Relaxed structures from a DFT study of Ge on P's site in GaP (F-43m)

They can include metastable forms and reference structures, such as a clean host or a free molecule. Learned potentials proposed many of the starting structures, and made any amorphous part.

A periodic cell (Ga128GeP127, net moment 1 μB), relaxed in HSE06:
256
Lattice="-10.9302 10.9302 10.9302 10.9302 -10.9302 10.9302 10.9302 10.9302 -10.9302" pbc="T T T"
Ga 10.929 8.2 -8.197
P 12.297 6.833 -6.831
P 9.56 9.56 -6.829
P 6.826 12.291 -6.826
Ga 10.931 5.466 -5.466
Ga 8.196 8.195 -5.464
Ga 10.927 10.925 -5.46
Ga 5.462 16.394 -5.462
Ga 8.174 13.661 -5.443
P 12.296 4.1 -4.099
P 4.101 6.833 -4.103
P 9.565 6.831 -4.098
P 6.83 9.563 -4.098
P 12.297 9.56 -4.095
P 4.096 12.297 -4.097
P 9.56 12.294 -4.095
P 6.816 15.03 -4.083
Ga 10.929 2.734 -2.732
Ga 16.393 2.732 -2.731
Ga 2.747 5.453 -2.741
Ga 8.199 5.465 -2.733
Ga 13.662 5.466 -2.733
Ga 5.467 8.197 -2.732
Ga 10.929 8.196 -2.73
Ga 2.733 10.933 -2.731
Ga 8.196 10.929 -2.73
Ga 5.456 13.663 -2.723
Ga 2.73 16.396 -2.732
P 12.294 1.372 -1.361
P 4.132 4.091 -1.398
P 9.563 4.099 -1.366
P 15.028 4.1 -1.366
P 1.388 6.837 -1.372
P 6.833 6.832 -1.366
P 12.296 6.83 -1.365
P 4.101 9.568 -1.368
P 9.565 9.563 -1.366
P 1.365 12.297 -1.366
P 6.831 12.298 -1.365
P 4.093 15.031 -1.361
P 1.366 17.762 -1.366
Ga 2.745 2.72 -0.073
Ga -0.001 0.002 -0.001
Ga 10.928 0.001 0.001
Ga 16.392 -0.003 0.001
Ga 8.195 2.732 0
Ga 13.662 2.734 0.003
Ga 19.119 2.718 0.012
Ga 5.463 5.466 -0.001
Ga 10.928 5.464 0.001
Ga 16.393 5.462 0.003
Ga 2.747 8.206 0.012
Ga 8.199 8.198 0
Ga 0.002 10.932 0.003
Ga 5.468 10.933 0.001
Ga 2.73 13.663 0.003
Ga 0 16.397 0.001
P 1.365 -1.366 1.365
P 12.295 -1.367 1.366
P 20.462 1.332 1.374
P 4.101 1.364 1.351
P 9.562 1.366 1.367
P 15.028 1.366 1.367
Ge 1.407 4.057 1.408
P 6.83 4.1 1.365
P 12.295 4.098 1.367
P 17.758 4.096 1.369
P -1.372 6.837 1.389
P 9.563 6.831 1.366
P 4.132 6.863 1.374
P 1.369 9.567 1.369
P 6.846 9.579 1.365
P -1.366 12.297 1.366
P 4.099 12.298 1.367
P 1.367 15.03 1.367
P -1.366 17.762 1.366
Ga 5.462 -2.729 2.733
Ga 10.929 -2.733 2.732
Ga 2.724 0.014 2.725
Ga 8.193 0.002 2.733
Ga 13.661 -0.001 2.732
Ga 19.105 -0.023 2.735
Ga -0.074 2.719 2.746
Ga 5.451 2.74 2.725
Ga 10.927 2.732 2.733
Ga 16.393 2.728 2.737
Ga -2.741 5.453 2.747
Ga 2.745 5.538 2.745
Ga 8.195 5.466 2.733
Ga 13.662 5.462 2.731
Ga 0.011 8.206 2.747
Ga 5.487 8.22 2.735
Ga 10.929 8.197 2.731
Ga -2.731 10.933 2.734
Ga 2.737 10.932 2.737
Ga 8.207 10.939 2.732
Ga 0.003 13.663 2.731
Ga 5.466 13.664 2.732
Ga -2.732 16.396 2.731
Ga 2.733 16.398 2.733
P 6.831 -4.098 4.099
P 12.295 -4.099 4.098
P 4.094 -1.359 4.094
P 9.562 -1.366 4.099
P 15.026 -1.368 4.098
P 1.351 1.364 4.101
P 6.824 1.371 4.094
P 12.296 1.366 4.099
P -1.399 4.091 4.133
P 4.101 4.114 4.101
P 9.562 4.098 4.099
P 15.028 4.098 4.099
P -4.103 6.833 4.102
P 6.835 6.835 4.101
P 12.294 6.826 4.093
P 1.373 6.863 4.133
P -1.368 9.568 4.102
P 4.103 9.569 4.104
P 9.564 9.564 4.097
P -4.098 12.297 4.097
P 1.366 12.298 4.099
P 6.833 12.299 4.098
P -1.361 15.031 4.093
P 4.098 15.029 4.099
Ga 5.463 -5.463 5.464
Ga 2.732 -2.729 5.463
Ga 8.196 -2.732 5.465
Ga 13.663 -2.735 5.463
Ga 5.461 0.004 5.462
Ga 10.928 0.002 5.463
Ga 16.39 -0.003 5.468
Ga 2.724 2.74 5.451
Ga 8.193 2.732 5.463
Ga 13.661 2.733 5.466
Ga -0.001 5.466 5.463
Ga 5.469 5.468 5.47
Ga 10.928 5.464 5.464
Ga -2.732 8.197 5.467
Ga 2.734 8.22 5.488
Ga 8.2 8.199 5.467
Ga 13.662 8.188 5.456
Ga 0.001 10.933 5.468
Ga 5.467 10.935 5.468
Ga 10.931 10.927 5.462
Ga -2.724 13.663 5.456
Ga 2.732 13.664 5.466
Ga -5.462 16.394 5.462
P 4.099 -4.098 6.831
P 9.567 -4.102 6.834
P 6.83 -1.366 6.831
P 12.3 -1.364 6.829
P 4.094 1.371 6.824
P 9.562 1.366 6.831
P 1.365 4.1 6.831
P 6.835 4.098 6.835
P 12.295 4.099 6.832
P -1.367 6.832 6.833
P 4.101 6.835 6.835
P 9.564 6.83 6.832
P 15.027 6.83 6.831
P 12.295 9.548 6.816
P -4.099 9.563 6.831
P 1.365 9.579 6.847
P 6.832 9.564 6.832
P -6.827 12.291 6.826
P -1.366 12.298 6.831
P 4.098 12.299 6.833
P 9.562 12.293 6.827
P -4.084 15.03 6.816
P 6.828 15.025 6.829
Ga 8.19 -5.465 8.19
Ga 5.464 -2.732 8.197
Ga 10.93 -2.725 8.19
Ga 2.732 0.002 8.194
Ga 8.196 0 8.197
Ga -0.001 2.732 8.195
Ga 5.462 2.732 8.194
Ga 10.929 2.733 8.198
Ga -2.734 5.465 8.199
Ga 2.732 5.466 8.195
Ga 8.199 5.465 8.2
Ga -5.464 8.195 8.197
Ga -0.001 8.198 8.199
Ga 5.466 8.199 8.2
Ga 10.929 8.196 8.197
Ga -2.73 10.929 8.197
Ga 2.732 10.939 8.207
Ga 8.198 10.928 8.198
Ga -5.443 13.661 8.175
P 9.558 -6.854 9.558
P 6.833 -4.102 9.567
P 4.099 -1.366 9.563
P 9.567 -1.369 9.567
P 1.367 1.366 9.562
P 6.831 1.366 9.563
P -1.366 4.099 9.563
P 4.098 4.098 9.562
P 9.565 4.099 9.566
P -4.099 6.831 9.565
P 1.366 6.831 9.563
P 6.831 6.83 9.565
P -6.829 9.56 9.56
P -1.366 9.563 9.565
P 4.097 9.564 9.565
P 9.563 9.562 9.564
P -4.096 12.294 9.56
P 6.827 12.293 9.563
Ga 10.863 -5.398 10.863
Ga 2.731 -2.733 10.93
Ga 8.19 -2.725 10.93
Ga 0.001 0.001 10.929
Ga 5.463 0.002 10.928
Ga -2.732 2.734 10.93
Ga 2.733 2.732 10.928
Ga 8.197 2.733 10.93
Ga -5.466 5.466 10.932
Ga 0 5.464 10.929
Ga 5.464 5.464 10.929
Ga -8.198 8.2 10.93
Ga -2.731 8.196 10.93
Ga 2.73 8.197 10.93
Ga 8.196 8.196 10.93
Ga -5.461 10.926 10.927
P 4.098 -4.099 12.296
P 1.366 -1.367 12.296
P 6.828 -1.364 12.3
P -1.361 1.372 12.295
P 4.098 1.366 12.296
P -4.099 4.1 12.297
P 1.367 4.098 12.295
P 6.831 4.099 12.296
P -6.832 6.833 12.297
P -1.365 6.83 12.297
P 4.093 6.826 12.295
P 6.816 9.548 12.295
P -4.096 9.56 12.297
Ga 5.462 -2.735 13.664
Ga 2.732 -0.001 13.662
Ga 0.003 2.734 13.662
Ga 5.466 2.733 13.662
Ga -2.733 5.466 13.662
Ga 2.73 5.462 13.662
Ga 5.456 8.188 13.662
P 4.098 -1.368 15.027
P 1.366 1.366 15.028
P -1.366 4.1 15.028
P 4.099 4.098 15.028
P 6.831 6.83 15.027
Ga 5.467 -0.003 16.391
Ga -2.731 2.731 16.393
Ga 2.737 2.728 16.393
Ga 0.002 5.462 16.393
P 1.369 4.096 17.759
Ga 2.734 -0.023 19.105
Ga 0.011 2.718 19.12
P 1.373 1.332 20.462

A periodic cell (Ga128GeP127, charge -1), relaxed in HSE06:
256
Lattice="-10.9302 10.9302 10.9302 10.9302 -10.9302 10.9302 10.9302 10.9302 -10.9302" pbc="T T T"
Ga 10.931 8.205 -8.198
P 6.83 6.83 -6.832
P 12.296 6.834 -6.832
P 9.561 9.563 -6.829
P 6.83 12.294 -6.828
Ga 5.465 5.466 -5.463
Ga 10.931 5.467 -5.466
Ga 8.198 8.198 -5.465
Ga 5.465 10.931 -5.465
Ga 10.936 10.919 -5.454
Ga 8.187 13.669 -5.454
P 12.296 4.099 -4.099
P 4.097 6.83 -4.098
P 9.564 6.831 -4.098
P 6.831 9.564 -4.098
P 12.297 9.552 -4.087
P 4.097 12.297 -4.097
P 9.561 12.294 -4.098
P 6.82 15.03 -4.087
Ga 10.928 2.734 -2.731
Ga 16.397 2.731 -2.732
Ga 2.732 5.465 -2.719
Ga 8.196 5.467 -2.732
Ga 13.664 5.464 -2.731
Ga 5.464 8.197 -2.732
Ga 10.931 8.191 -2.726
Ga 2.734 10.928 -2.732
Ga 8.198 10.931 -2.732
Ga 5.459 13.664 -2.726
Ga 2.731 16.397 -2.731
P 12.295 1.371 -1.361
P 17.762 1.367 -1.365
P 4.117 4.087 -1.384
P 9.561 4.099 -1.365
P 15.031 4.099 -1.365
P 6.83 6.83 -1.365
P 12.297 6.827 -1.361
P 4.098 9.563 -1.365
P 9.564 9.563 -1.365
P 1.366 12.294 -1.365
P 6.83 12.297 -1.365
P 4.094 15.03 -1.361
P 1.366 17.764 -1.365
Ga 0 0.013 0
Ga 10.928 0.001 0.002
Ga 16.396 0 -0.001
Ga 2.742 2.723 -0.008
Ga 8.19 2.733 0.001
Ga 13.665 2.735 0.002
Ga 5.451 5.465 0
Ga 10.928 5.463 0.002
Ga 2.732 8.184 0.001
Ga 8.196 8.198 -0.001
Ga 0 10.923 0.001
Ga 5.465 10.929 -0.001
Ga 2.73 13.66 0.002
Ga 0.002 16.398 0.002
P 1.366 -1.361 1.366
P 12.296 -1.366 1.367
P 4.117 1.347 1.355
P 20.475 1.348 1.378
P 9.562 1.367 1.366
P 15.031 1.367 1.367
Ge 1.366 4.099 1.366
P 6.826 4.099 1.366
P 12.296 4.099 1.367
P 4.117 6.849 1.378
P 9.561 6.83 1.367
P 1.366 9.559 1.366
P 6.843 9.575 1.366
P -1.366 12.294 1.366
P 4.098 12.294 1.367
P 1.366 15.029 1.366
P -1.366 17.764 1.367
Ga 5.465 -2.731 2.734
Ga 10.931 -2.733 2.735
Ga 2.732 0.014 2.732
Ga 8.196 0 2.734
Ga 13.664 0.001 2.732
Ga 19.117 -0.011 2.727
Ga -0.009 2.723 2.741
Ga 5.451 2.733 2.733
Ga 10.928 2.734 2.731
Ga 16.402 2.733 2.732
Ga -2.72 5.465 2.733
Ga 2.741 5.474 2.742
Ga 8.19 5.464 2.732
Ga 13.665 5.463 2.731
Ga 0 8.184 2.733
Ga 5.475 8.208 2.726
Ga 10.928 8.197 2.731
Ga -2.733 10.928 2.734
Ga 2.731 10.923 2.732
Ga 8.203 10.936 2.731
Ga 0.002 13.66 2.731
Ga 5.464 13.661 2.732
Ga -2.732 16.397 2.732
Ga 2.73 16.397 2.731
P 6.83 -4.1 4.098
P 12.296 -4.1 4.101
P 4.097 -1.365 4.098
P 9.564 -1.365 4.098
P 15.028 -1.367 4.098
P 1.354 1.348 4.118
P 6.83 1.367 4.098
P 12.297 1.371 4.094
P -1.385 4.087 4.117
P 4.117 4.11 4.117
P 9.561 4.099 4.098
P 15.031 4.099 4.098
P -4.098 6.83 4.098
P 1.377 6.85 4.118
P 6.832 6.834 4.102
P 12.295 6.827 4.094
P -1.365 9.563 4.098
P 4.101 9.565 4.102
P 9.564 9.565 4.098
P -4.098 12.297 4.098
P 1.366 12.294 4.098
P 6.832 12.297 4.099
P -1.362 15.03 4.094
P 4.094 15.028 4.094
Ga 10.93 -5.466 5.472
Ga 2.734 -2.731 5.465
Ga 8.198 -2.733 5.465
Ga 13.664 -2.733 5.467
Ga 5.464 0.001 5.465
Ga 10.931 0.006 5.459
Ga 2.732 2.733 5.452
Ga 8.196 2.731 5.465
Ga 13.664 2.734 5.465
Ga -5.464 5.466 5.466
Ga 0 5.464 5.452
Ga 5.475 5.459 5.476
Ga 10.928 5.464 5.464
Ga -2.732 8.197 5.465
Ga 2.726 8.208 5.476
Ga 8.197 8.197 5.465
Ga 13.661 8.191 5.459
Ga -5.466 10.931 5.465
Ga -0.002 10.929 5.465
Ga 5.464 10.93 5.465
Ga 10.928 10.93 5.467
Ga -2.727 13.664 5.459
Ga 2.731 13.661 5.465
Ga 5.459 16.394 5.459
P 12.296 -6.831 6.837
P 4.097 -4.1 6.831
P 9.561 -4.096 6.831
P 6.831 -1.366 6.831
P 12.297 -1.355 6.82
P 4.097 1.367 6.831
P 9.564 1.367 6.831
P 1.366 4.099 6.827
P 6.843 4.098 6.843
P 12.296 4.099 6.832
P -6.833 6.831 6.831
P -1.365 6.83 6.83
P 4.101 6.834 6.832
P 9.564 6.831 6.833
P -4.099 9.564 6.831
P 1.365 9.575 6.843
P 6.832 9.564 6.832
P 12.295 9.552 6.82
P -6.829 12.294 6.831
P -1.366 12.297 6.831
P 4.098 12.297 6.833
P -4.088 15.03 6.82
P 6.82 15.028 6.82
Ga 10.93 -8.198 8.211
Ga 8.186 -5.471 8.187
Ga 5.465 -2.733 8.198
Ga 10.936 -2.722 8.187
Ga 2.733 0 8.196
Ga 8.198 0 8.199
Ga 0 2.733 8.191
Ga 5.465 2.731 8.196
Ga 10.931 2.731 8.199
Ga -2.733 5.467 8.196
Ga 2.731 5.464 8.191
Ga 8.204 5.464 8.204
Ga -5.466 8.198 8.199
Ga -0.002 8.198 8.196
Ga 5.464 8.197 8.198
Ga 10.928 8.199 8.198
Ga -2.733 10.931 8.198
Ga 2.73 10.936 8.204
Ga 8.198 10.931 8.199
Ga -5.455 13.669 8.187
P 9.545 -6.82 9.545
P 12.285 -4.081 9.546
P 6.83 -4.096 9.562
P 4.098 -1.365 9.565
P 9.561 -1.366 9.562
P 1.366 1.367 9.562
P 6.83 1.367 9.565
P -1.366 4.099 9.562
P 4.098 4.099 9.562
P 9.568 4.098 9.569
P -4.098 6.83 9.565
P 1.366 6.83 9.562
P 6.832 6.831 9.565
P -6.829 9.563 9.562
P -1.366 9.563 9.565
P 4.098 9.565 9.565
P 9.565 9.565 9.565
P -4.098 12.294 9.561
Ga 8.211 -8.197 10.931
Ga 5.472 -5.466 10.931
Ga 10.921 -5.457 10.921
Ga 2.734 -2.733 10.932
Ga 8.187 -2.722 10.937
Ga 0.001 0.001 10.929
Ga 5.459 0.006 10.932
Ga -2.732 2.734 10.929
Ga 2.73 2.735 10.928
Ga 8.198 2.731 10.932
Ga -5.466 5.467 10.932
Ga 0.002 5.463 10.928
Ga 5.464 5.464 10.929
Ga -8.199 8.205 10.931
Ga -2.727 8.191 10.932
Ga 2.731 8.197 10.929
Ga 8.197 8.199 10.929
Ga -5.454 10.919 10.937
P 6.836 -6.831 12.297
P 4.101 -4.1 12.296
P 9.545 -4.081 12.285
P 1.366 -1.366 12.297
P 6.82 -1.355 12.297
P -1.362 1.371 12.296
P 4.094 1.371 12.298
P -4.099 4.099 12.297
P 1.366 4.099 12.297
P 6.831 4.099 12.297
P -6.833 6.833 12.297
P -1.362 6.826 12.298
P 4.094 6.827 12.296
P -4.088 9.552 12.297
P 6.82 9.553 12.296
Ga 5.466 -2.733 13.665
Ga 2.731 0.001 13.665
Ga 0.002 2.734 13.665
Ga 5.464 2.734 13.665
Ga -2.732 5.464 13.665
Ga 2.73 5.463 13.665
Ga 5.459 8.192 13.662
P 4.098 -1.367 15.029
P 1.366 1.367 15.032
P -1.366 4.099 15.031
P 4.098 4.098 15.031
Ga -2.733 2.731 16.397
Ga 2.732 2.733 16.403
P -1.365 1.367 17.763
Ga 2.726 -0.011 19.118
P 1.378 1.348 20.476

A periodic cell (Ga128GeP127, net moment 1 μB), relaxed in DD-r2SCAN (10.7% exact exchange):
256
Lattice="-10.8878 10.8878 10.8878 10.8878 -10.8878 10.8878 10.8878 10.8878 -10.8878" pbc="T T T"
Ga 10.887 8.168 -8.165
P 12.249 6.806 -6.805
P 9.523 9.523 -6.802
P 6.799 12.244 -6.8
Ga 10.889 5.445 -5.444
Ga 8.164 8.163 -5.442
Ga 5.439 10.885 -5.441
Ga 10.884 10.884 -5.44
Ga 8.144 13.608 -5.422
Ga 5.441 16.33 -5.441
P 12.248 4.084 -4.082
P 4.085 6.806 -4.086
P 9.528 6.804 -4.082
P 6.804 9.526 -4.082
P 12.249 9.523 -4.079
P 4.08 12.249 -4.081
P 9.523 12.246 -4.079
P 6.79 14.972 -4.068
Ga 10.887 2.724 -2.721
Ga 16.329 2.721 -2.72
Ga 2.735 5.433 -2.728
Ga 8.166 5.444 -2.722
Ga 13.608 5.444 -2.721
Ga 5.445 8.165 -2.721
Ga 10.887 8.164 -2.72
Ga 2.723 10.89 -2.72
Ga 8.164 10.886 -2.719
Ga 5.435 13.61 -2.713
Ga 2.72 16.332 -2.721
P 12.247 1.366 -1.355
P 4.114 4.075 -1.391
P 9.525 4.083 -1.36
P 14.97 4.084 -1.36
P 1.38 6.809 -1.365
P 6.806 6.805 -1.361
P 12.248 6.803 -1.359
P 4.085 9.53 -1.362
P 9.528 9.526 -1.36
P 1.36 12.249 -1.36
P 6.804 12.251 -1.36
P 4.077 14.972 -1.355
P 1.36 17.694 -1.36
Ga 2.731 2.713 -0.066
Ga -0.001 0.003 0
Ga 10.886 0.001 0.002
Ga 16.329 -0.003 0.002
Ga 8.163 2.722 0
Ga 13.609 2.724 0.003
Ga 19.046 2.708 0.011
Ga 5.44 5.445 0
Ga 10.885 5.443 0.001
Ga 16.329 5.441 0.003
Ga 2.735 8.173 0.011
Ga 8.166 8.166 0
Ga 0.003 10.89 0.003
Ga 5.446 10.89 0.002
Ga 2.72 13.61 0.003
Ga 0 16.334 0.001
P 4.085 1.358 1.347
P 1.359 -1.36 1.36
P 12.248 -1.361 1.361
P 20.384 1.329 1.369
P 9.525 1.361 1.362
P 14.969 1.361 1.362
Ge 1.396 4.047 1.397
P 6.803 4.084 1.36
P 12.247 4.082 1.362
P 17.69 4.08 1.364
P -1.366 6.809 1.381
P 4.114 6.835 1.369
P 9.525 6.804 1.361
P 1.363 9.529 1.364
P 6.819 9.541 1.36
P -1.361 12.249 1.361
P 4.083 12.25 1.362
P 1.361 14.972 1.362
P -1.361 17.694 1.361
Ga 5.441 -2.718 2.722
Ga 10.887 -2.722 2.721
Ga 2.714 0.014 2.715
Ga 8.162 0.002 2.722
Ga 13.608 -0.001 2.722
Ga 19.032 -0.021 2.724
Ga -0.067 2.713 2.731
Ga 5.43 2.73 2.715
Ga 10.885 2.721 2.723
Ga 16.33 2.718 2.726
Ga -2.729 5.433 2.736
Ga 8.163 5.444 2.723
Ga 13.609 5.441 2.721
Ga 2.731 5.51 2.731
Ga 0.01 8.173 2.736
Ga 5.465 8.187 2.724
Ga 10.887 8.165 2.721
Ga -2.721 10.89 2.723
Ga 2.726 10.889 2.726
Ga 8.174 10.896 2.722
Ga 0.002 13.61 2.721
Ga 5.444 13.611 2.722
Ga -2.722 16.332 2.721
Ga 2.722 16.334 2.723
P 6.804 -4.082 4.083
P 12.248 -4.084 4.083
P 4.078 -1.355 4.079
P 9.525 -1.361 4.083
P 14.968 -1.363 4.083
P 1.346 1.358 4.086
P 6.798 1.365 4.079
P 12.248 1.361 4.083
P -1.391 4.075 4.115
P 4.085 4.098 4.086
P 9.525 4.082 4.083
P 14.969 4.082 4.084
P -4.087 6.806 4.086
P 1.368 6.835 4.115
P 6.808 6.808 4.086
P 12.247 6.799 4.078
P -1.363 9.53 4.086
P 4.087 9.532 4.088
P 9.527 9.527 4.082
P -4.082 12.249 4.081
P 1.361 12.25 4.084
P 6.806 12.251 4.083
P -1.356 14.972 4.078
P 4.082 14.971 4.083
Ga 5.442 -5.442 5.443
Ga 2.721 -2.718 5.442
Ga 8.165 -2.721 5.444
Ga 13.61 -2.724 5.442
Ga 5.44 0.004 5.441
Ga 10.885 0.002 5.443
Ga 2.714 2.73 5.43
Ga 8.162 2.722 5.442
Ga 13.608 2.722 5.445
Ga -0.001 5.445 5.441
Ga 5.448 5.447 5.448
Ga 10.886 5.443 5.444
Ga -2.722 8.165 5.446
Ga 8.168 8.167 5.446
Ga 13.609 8.157 5.436
Ga -5.442 10.885 5.44
Ga 0.001 10.89 5.447
Ga 5.446 10.892 5.447
Ga 10.889 10.885 5.442
Ga -2.713 13.61 5.436
Ga 2.721 13.611 5.445
Ga -5.441 16.33 5.442
Ga 2.723 8.187 5.465
P 4.083 -4.082 6.805
P 9.53 -4.086 6.808
P 6.804 -1.361 6.805
P 12.252 -1.359 6.803
P 4.078 1.365 6.799
P 9.525 1.361 6.805
P 1.359 4.084 6.804
P 6.808 4.083 6.809
P 12.247 4.083 6.805
P -1.362 6.805 6.807
P 4.085 6.808 6.809
P 9.527 6.804 6.806
P 14.968 6.804 6.805
P -4.083 9.526 6.805
P 1.359 9.541 6.82
P 6.805 9.527 6.806
P 12.247 9.512 6.791
P -6.801 12.244 6.8
P 9.525 12.246 6.802
P -1.361 12.251 6.805
P 4.082 12.251 6.807
P -4.069 14.972 6.791
P 6.802 14.967 6.803
Ga -5.423 13.608 8.145
Ga 8.158 -5.444 8.159
Ga 5.443 -2.721 8.165
Ga 10.887 -2.715 8.159
Ga 2.721 0.002 8.162
Ga 8.165 0 8.165
Ga -0.001 2.722 8.164
Ga 5.441 2.722 8.162
Ga 10.887 2.723 8.166
Ga -2.723 5.444 8.167
Ga 2.722 5.444 8.164
Ga 8.167 5.444 8.168
Ga -5.443 8.163 8.165
Ga -0.001 8.167 8.167
Ga 5.445 8.167 8.169
Ga 10.887 8.165 8.166
Ga -2.72 10.886 8.165
Ga 2.721 10.896 8.175
Ga 8.166 10.886 8.167
P 9.522 -6.825 9.523
P 6.807 -4.086 9.531
P 4.083 -1.361 9.526
P 9.53 -1.364 9.531
P 1.361 1.361 9.526
P 6.804 1.361 9.526
P -1.361 4.083 9.526
P 4.082 4.082 9.526
P 9.528 4.083 9.529
P -4.083 6.804 9.528
P 1.36 6.804 9.526
P 6.805 6.804 9.528
P -6.803 9.523 9.524
P -1.361 9.526 9.528
P 4.081 9.527 9.528
P 9.526 9.525 9.527
P -4.08 12.246 9.524
P 6.801 12.246 9.526
Ga 10.83 -5.386 10.83
Ga 2.721 -2.722 10.888
Ga 8.158 -2.715 10.888
Ga 0.001 0.001 10.887
Ga 5.442 0.002 10.886
Ga -2.722 2.723 10.888
Ga 2.722 2.721 10.886
Ga 8.166 2.723 10.888
Ga -5.445 5.445 10.889
Ga 0 5.443 10.886
Ga 5.443 5.443 10.887
Ga -8.166 8.168 10.888
Ga -2.721 8.164 10.888
Ga 2.72 8.165 10.887
Ga 8.165 8.165 10.888
Ga -5.44 10.884 10.885
P 4.082 -4.084 12.248
P 1.36 -1.361 12.248
P -1.356 1.366 12.247
P 4.082 1.361 12.249
P -4.083 4.084 12.249
P 1.361 4.082 12.248
P 6.805 4.083 12.248
P -6.805 6.806 12.25
P -1.36 6.803 12.249
P 4.077 6.799 12.247
P -4.08 9.523 12.249
P 6.79 9.512 12.248
P 6.802 -1.359 12.253
Ga 5.441 -2.724 13.611
Ga 2.721 -0.001 13.609
Ga 0.002 2.723 13.61
Ga 5.444 2.722 13.609
Ga -2.722 5.444 13.609
Ga 2.72 5.441 13.61
Ga 5.435 8.157 13.61
P 4.082 -1.363 14.969
P 1.361 1.361 14.97
P -1.361 4.084 14.97
P 4.083 4.082 14.97
P 6.804 6.804 14.969
Ga -2.721 2.721 16.33
Ga 2.726 2.718 16.331
Ga 0.003 5.441 16.33
P 1.363 4.08 17.691
Ga 2.723 -0.021 19.032
Ga 0.01 2.708 19.047
P 1.368 1.329 20.385
